Relaxed structures from a DFT study of Al(NMe2)3 adsorbed on bare cubic TaN(100), distorted

They can include metastable forms and reference structures, such as a clean host or a free molecule. Learned potentials proposed many of the starting structures, and made any amorphous part.

A slab (AlC6H18N51Ta48), relaxed in r2SCAN+rVV10 with the first 32 atoms held:
124
Lattice="12.4087 0 0 0 12.4087 0 0 0 29" pbc="T T F"
N 0 0 5
N 3.102 0 5
N 6.204 0 5
N 9.306 0 5
Ta 1.551 1.551 5
Ta 4.653 1.551 5
Ta 7.755 1.551 5
Ta 10.858 1.551 5
N 0 3.102 5
N 3.102 3.102 5
N 6.204 3.102 5
N 9.306 3.102 5
Ta 1.551 4.653 5
Ta 4.653 4.653 5
Ta 7.755 4.653 5
Ta 10.858 4.653 5
N 0 6.204 5
N 3.102 6.204 5
N 6.204 6.204 5
N 9.306 6.204 5
Ta 1.551 7.755 5
Ta 4.653 7.755 5
Ta 7.755 7.755 5
Ta 10.858 7.755 5
N 0 9.306 5
N 3.102 9.306 5
N 6.204 9.306 5
N 9.306 9.306 5
Ta 1.551 10.858 5
Ta 4.653 10.858 5
Ta 7.755 10.858 5
Ta 10.858 10.858 5
N 4.634 1.363 7.138
N 10.843 1.364 7.138
N 1.595 1.722 7.101
N 7.804 1.723 7.097
Ta 3.286 3.101 7.124
Ta 9.496 3.102 7.135
N 1.595 4.481 7.101
N 7.804 4.481 7.098
N 4.633 4.84 7.137
N 10.842 4.84 7.138
N 4.642 7.574 7.134
N 10.84 7.568 7.132
N 1.601 7.926 7.105
N 7.799 7.916 7.089
Ta 3.289 9.307 7.142
Ta 9.475 9.307 7.146
N 1.601 10.687 7.106
N 7.799 10.698 7.09
N 4.643 11.038 7.136
N 10.84 11.045 7.132
Ta 0.136 0 7.199
Ta 2.921 0.001 7.159
Ta 9.121 -0.001 7.168
Ta 6.123 3.102 7.208
Ta 12.324 3.102 7.213
Ta 0.135 6.204 7.198
Ta 2.92 6.203 7.159
Ta 6.351 6.212 7.216
Ta 9.12 6.206 7.169
Ta 6.175 9.307 7.242
Ta 12.339 9.306 7.2
Ta 6.351 12.4 7.219
Ta 1.448 1.617 9.215
Ta 7.641 1.634 9.215
Ta 4.782 1.658 9.239
Ta 10.995 1.655 9.24
Ta 4.782 4.545 9.238
Ta 1.448 4.587 9.215
Ta 7.642 4.567 9.214
Ta 10.995 4.551 9.241
Ta 1.446 7.835 9.223
Ta 4.764 7.855 9.238
Ta 11.012 7.855 9.228
Ta 1.446 10.777 9.224
Ta 4.762 10.759 9.241
Ta 11.011 10.756 9.227
N 3.092 6.208 9.31
N 9.301 6.205 9.288
N 3.092 12.405 9.31
N 9.3 12.407 9.287
N 3.124 3.102 9.413
N 9.334 3.102 9.415
Ta 7.666 7.811 9.354
N 3.109 9.306 9.432
N 9.362 9.305 9.384
Ta 7.667 10.803 9.351
N 6.151 0.016 9.518
N 6.152 6.187 9.515
N 12.391 0.002 9.562
N 12.392 6.202 9.563
N 0.028 3.102 9.911
N 6.219 3.102 9.941
N 0.026 9.306 9.946
N 6.031 9.307 10.207
N 7.844 7.717 11.645
H 9.887 8.302 11.68
H 9.878 10.219 11.693
N 7.869 10.915 11.662
H 7.596 0.6 11.924
Al 6.81 9.33 11.89
H 9.687 11.965 11.923
H 7.458 5.652 11.998
H 9.597 6.587 12.001
H 6.019 6.677 12.025
H 6.107 12.055 12.038
C 9.213 7.599 12.17
C 9.255 10.985 12.154
C 7.074 6.638 12.299
C 7.168 12.059 12.281
H 4.021 8.74 12.377
H 9.246 7.799 13.249
H 9.301 10.846 13.242
H 7.154 6.715 13.39
C 4.407 8.893 13.391
N 5.773 9.358 13.355
H 7.279 12.036 13.371
H 4.3 7.94 13.936
H 3.741 9.62 13.882
H 7.34 9.934 14.631
C 6.294 9.609 14.677
H 5.731 10.398 15.201
H 6.261 8.714 15.32

A slab (AlC6H18N51Ta48), relaxed in r2SCAN+rVV10 with the first 32 atoms held:
124
Lattice="12.4087 0 0 0 12.4087 0 0 0 29" pbc="T T F"
N 0 0 5
N 3.102 0 5
N 6.204 0 5
N 9.306 0 5
Ta 1.551 1.551 5
Ta 4.653 1.551 5
Ta 7.755 1.551 5
Ta 10.858 1.551 5
N 0 3.102 5
N 3.102 3.102 5
N 6.204 3.102 5
N 9.306 3.102 5
Ta 1.551 4.653 5
Ta 4.653 4.653 5
Ta 7.755 4.653 5
Ta 10.858 4.653 5
N 0 6.204 5
N 3.102 6.204 5
N 6.204 6.204 5
N 9.306 6.204 5
Ta 1.551 7.755 5
Ta 4.653 7.755 5
Ta 7.755 7.755 5
Ta 10.858 7.755 5
N 0 9.306 5
N 3.102 9.306 5
N 6.204 9.306 5
N 9.306 9.306 5
Ta 1.551 10.858 5
Ta 4.653 10.858 5
Ta 7.755 10.858 5
Ta 10.858 10.858 5
N 4.65 1.364 7.119
N 10.847 1.367 7.137
N 1.608 1.714 7.105
N 7.785 1.722 7.088
Ta 3.284 3.101 7.13
Ta 9.486 3.093 7.131
N 1.593 4.484 7.1
N 7.789 4.47 7.106
N 10.847 4.831 7.146
N 4.621 4.852 7.143
N 4.626 7.578 7.139
N 10.821 7.571 7.146
N 1.603 7.942 7.104
N 7.826 7.913 7.101
Ta 3.309 9.329 7.131
Ta 9.49 9.329 7.137
N 1.593 10.682 7.096
N 7.801 10.695 7.086
N 4.668 11.032 7.133
N 10.852 11.057 7.126
Ta 0.144 0.007 7.206
Ta 9.127 0.001 7.168
Ta 6.114 3.114 7.21
Ta 12.331 3.097 7.214
Ta 0.129 6.211 7.199
Ta 2.908 6.209 7.157
Ta 6.331 6.207 7.197
Ta 9.128 6.173 7.153
Ta 6.153 9.33 7.238
Ta 12.327 9.306 7.21
Ta 2.939 12.398 7.16
Ta 6.351 12.378 7.254
Ta 1.44 1.63 9.223
Ta 7.661 1.63 9.204
Ta 4.773 1.686 9.222
Ta 10.999 1.656 9.244
Ta 10.997 4.548 9.245
Ta 1.447 4.585 9.217
Ta 4.783 4.572 9.242
Ta 7.649 4.604 9.221
Ta 1.444 7.802 9.212
Ta 4.789 7.84 9.239
Ta 7.646 7.821 9.225
Ta 10.993 7.845 9.239
Ta 1.439 10.806 9.208
Ta 10.991 10.755 9.225
N 9.303 0.002 9.296
N 3.087 6.212 9.314
N 9.283 6.216 9.3
N 3.099 12.402 9.301
N 3.12 3.116 9.421
N 9.336 3.112 9.416
N 3.106 9.287 9.359
N 9.341 9.286 9.384
Ta 4.754 10.78 9.371
Ta 7.67 10.803 9.352
N 6.165 0.049 9.514
N 12.385 0.004 9.568
N 6.179 6.196 9.582
N 12.38 6.198 9.575
N 0.028 3.102 9.935
N 6.232 3.108 9.899
N 0.038 9.303 9.885
N 6.217 9.123 10.211
N 4.601 10.87 11.659
N 7.807 10.975 11.655
H 5.114 0.515 11.806
H 7.069 0.553 11.771
H 8.832 0.4 11.906
H 3.638 8.983 11.925
Al 6.243 9.886 11.898
H 9.909 10.72 11.867
H 8.975 9.214 11.951
H 2.548 10.373 11.953
H 3.402 0.16 12.062
C 8.971 10.267 12.228
C 4.42 12.206 12.245
C 7.873 12.35 12.176
C 3.546 10.021 12.252
H 5.745 7.077 12.405
H 3.605 10.041 13.346
H 8.969 10.34 13.321
H 4.585 12.188 13.331
H 7.794 12.366 13.271
C 5.893 7.476 13.415
N 6.312 8.856 13.366
H 6.646 6.839 13.905
H 4.949 7.34 13.969
H 6.86 10.447 14.625
C 6.571 9.391 14.681
H 7.387 8.857 15.193
H 5.689 9.331 15.341

A slab (AlC6H18N51Ta48), relaxed in rev-vdW-DF2 with the first 32 atoms held:
124
Lattice="12.4534 0 0 0 12.4534 0 0 0 29.1044" pbc="T T F"
N 0 0 5.018
N 3.113 0 5.018
N 6.226 0 5.018
N 9.339 0 5.018
Ta 1.557 1.557 5.018
Ta 4.67 1.557 5.018
Ta 7.783 1.557 5.018
Ta 10.897 1.557 5.018
N 0 3.113 5.018
N 3.113 3.113 5.018
N 6.226 3.113 5.018
N 9.339 3.113 5.018
Ta 1.557 4.67 5.018
Ta 4.67 4.67 5.018
Ta 7.783 4.67 5.018
Ta 10.897 4.67 5.018
N 0 6.226 5.018
N 3.113 6.226 5.018
N 6.226 6.226 5.018
N 9.339 6.226 5.018
Ta 1.557 7.783 5.018
Ta 4.67 7.783 5.018
Ta 7.783 7.783 5.018
Ta 10.897 7.783 5.018
N 0 9.339 5.018
N 3.113 9.339 5.018
N 6.226 9.339 5.018
N 9.339 9.339 5.018
Ta 1.557 10.897 5.018
Ta 4.67 10.897 5.018
Ta 7.783 10.897 5.018
Ta 10.897 10.897 5.018
N 7.806 1.728 7.139
N 7.806 4.498 7.14
N 10.872 7.599 7.145
N 7.817 7.948 7.121
N 7.817 10.732 7.122
N 10.872 11.081 7.144
Ta 2.966 0.006 7.162
N 4.66 1.388 7.165
N 10.875 1.376 7.151
N 1.561 1.725 7.156
Ta 3.253 3.113 7.158
Ta 9.512 3.112 7.177
Ta 12.325 3.113 7.246
N 1.561 4.501 7.157
N 4.66 4.838 7.165
N 10.874 4.85 7.152
Ta 2.966 6.22 7.162
Ta 6.366 6.242 7.24
Ta 9.146 6.228 7.189
N 4.659 7.616 7.164
N 1.573 7.952 7.161
Ta 3.265 9.34 7.163
Ta 9.497 9.339 7.202
Ta 12.334 9.34 7.241
N 1.573 10.728 7.161
N 4.659 11.063 7.166
Ta 6.366 12.439 7.242
Ta 9.147 12.452 7.188
Ta 0.106 0.001 7.254
Ta 6.127 3.113 7.253
Ta 0.106 6.226 7.253
Ta 6.185 9.341 7.261
Ta 1.471 1.51 9.263
Ta 7.684 1.628 9.258
Ta 10.991 1.591 9.268
Ta 4.763 1.654 9.277
Ta 4.763 4.572 9.277
Ta 7.684 4.596 9.258
Ta 10.991 4.636 9.269
Ta 1.471 4.716 9.263
Ta 1.479 7.728 9.266
Ta 11.004 7.806 9.252
Ta 4.77 7.885 9.276
Ta 4.768 10.796 9.279
Ta 11.004 10.871 9.25
Ta 1.479 10.951 9.267
N 3.114 -0.001 9.397
N 9.321 0.002 9.358
N 3.106 3.113 9.436
N 3.114 6.227 9.397
N 9.323 6.223 9.36
Ta 7.703 7.833 9.398
N 3.102 9.34 9.43
N 9.396 9.339 9.445
Ta 7.702 10.846 9.396
N 6.18 0.017 9.54
N 9.37 3.113 9.466
N 6.181 6.208 9.537
N 12.414 0.003 9.709
N 0.039 3.113 9.695
N 12.415 6.223 9.711
N 0.052 9.339 9.673
N 6.235 3.113 9.873
N 6.064 9.339 10.217
N 7.846 7.738 11.703
N 7.867 10.956 11.719
H 9.895 8.335 11.753
H 9.889 10.27 11.758
Al 6.801 9.359 11.934
H 7.581 0.605 11.984
H 9.681 12.02 12.034
H 7.47 5.66 12.052
H 9.606 6.609 12.094
H 6.011 6.681 12.054
H 6.083 12.092 12.074
C 9.213 7.629 12.249
C 9.249 11.024 12.236
C 7.069 6.651 12.348
H 3.968 8.831 12.347
C 7.149 12.099 12.334
H 9.233 7.84 13.335
H 9.282 10.858 13.329
H 7.13 6.729 13.448
C 4.337 8.966 13.379
N 5.723 9.384 13.382
H 7.245 12.073 13.434
H 4.181 8.006 13.919
H 3.68 9.719 13.863
C 6.222 9.613 14.721
H 7.284 9.912 14.706
H 5.661 10.417 15.244
H 6.148 8.706 15.361

A slab (AlC6H18N51Ta48), relaxed in vdW-DF2 with the first 32 atoms held:
124
Lattice="12.7711 0 0 0 12.7711 0 0 0 29.8468" pbc="T T F"
N 0 0 5.146
N 3.193 0 5.146
N 6.385 0 5.146
N 9.578 0 5.146
Ta 1.596 1.596 5.146
Ta 4.789 1.596 5.146
Ta 7.981 1.596 5.146
Ta 11.175 1.596 5.146
N 0 3.193 5.146
N 3.193 3.193 5.146
N 6.385 3.193 5.146
N 9.578 3.193 5.146
Ta 1.596 4.789 5.146
Ta 4.789 4.789 5.146
Ta 7.981 4.789 5.146
Ta 11.175 4.789 5.146
N 0 6.385 5.146
N 3.193 6.385 5.146
N 6.385 6.385 5.146
N 9.578 6.385 5.146
Ta 1.596 7.981 5.146
Ta 4.789 7.981 5.146
Ta 7.981 7.981 5.146
Ta 11.175 7.981 5.146
N 0 9.578 5.146
N 3.193 9.578 5.146
N 6.385 9.578 5.146
N 9.578 9.578 5.146
Ta 1.596 11.175 5.146
Ta 4.789 11.175 5.146
Ta 7.981 11.175 5.146
Ta 11.175 11.175 5.146
N 1.666 1.773 7.321
N 8.059 1.766 7.309
Ta 3.411 3.192 7.323
Ta 9.801 3.192 7.33
N 1.667 4.612 7.322
N 8.059 4.619 7.31
N 1.679 8.157 7.323
N 8.031 8.153 7.296
Ta 3.419 9.579 7.329
N 1.679 11 7.323
N 8.031 11.004 7.297
Ta 0.137 0.001 7.409
Ta 3.001 0.004 7.389
N 4.771 1.404 7.373
N 11.149 1.399 7.377
Ta 6.325 3.192 7.446
N 4.769 4.981 7.371
N 11.149 4.987 7.378
Ta 0.136 6.384 7.409
Ta 2.999 6.381 7.39
Ta 6.536 6.396 7.438
Ta 9.377 6.402 7.415
N 4.776 7.794 7.365
N 11.154 7.798 7.366
Ta 9.757 9.578 7.351
Ta 12.73 9.578 7.44
N 4.777 11.363 7.369
N 11.154 11.359 7.365
Ta 6.536 12.759 7.441
Ta 9.378 12.755 7.414
Ta 12.711 3.193 7.452
Ta 6.373 9.578 7.501
Ta 1.477 1.681 9.52
Ta 4.947 1.724 9.549
Ta 7.847 1.7 9.511
Ta 1.476 4.704 9.52
Ta 4.947 4.661 9.547
Ta 7.847 4.682 9.513
N 3.173 6.391 9.543
N 9.554 6.399 9.542
Ta 1.482 8.076 9.521
Ta 4.925 8.093 9.54
Ta 11.371 8.108 9.531
Ta 11.372 11.047 9.53
Ta 1.483 11.079 9.522
Ta 4.923 11.066 9.544
N 3.173 12.765 9.543
N 9.554 12.757 9.542
Ta 11.349 1.724 9.555
N 9.62 3.192 9.648
Ta 11.348 4.661 9.555
N 9.661 9.577 9.649
N 3.227 3.193 9.654
Ta 7.892 8.032 9.674
N 3.212 9.578 9.662
Ta 7.895 11.123 9.668
N 6.323 0.02 9.797
N 12.752 0.003 9.823
N 6.324 6.363 9.793
N 12.752 6.382 9.822
N 0.04 3.192 10.271
N 6.407 3.193 10.293
N 0.045 9.578 10.294
N 6.166 9.58 10.569
N 7.994 7.954 12.044
H 10.05 8.56 12.138
H 10.05 10.518 12.137
N 8.021 11.21 12.055
Al 6.939 9.597 12.278
H 7.751 0.55 12.355
H 7.636 5.865 12.41
H 6.171 6.854 12.39
H 9.855 12.255 12.397
H 6.248 12.385 12.404
H 9.776 6.845 12.457
C 9.377 7.852 12.614
C 9.418 11.272 12.597
C 7.216 6.838 12.694
C 7.299 12.376 12.682
H 4.071 9.172 12.786
H 9.373 8.052 13.694
H 9.426 11.112 13.684
H 7.265 6.928 13.784
C 4.473 9.272 13.798
N 5.894 9.625 13.763
H 7.373 12.326 13.774
H 4.292 8.32 14.327
H 3.877 10.044 14.311
C 6.446 9.799 15.108
H 7.511 10.056 15.065
H 6.355 8.885 15.72
H 5.936 10.605 15.66
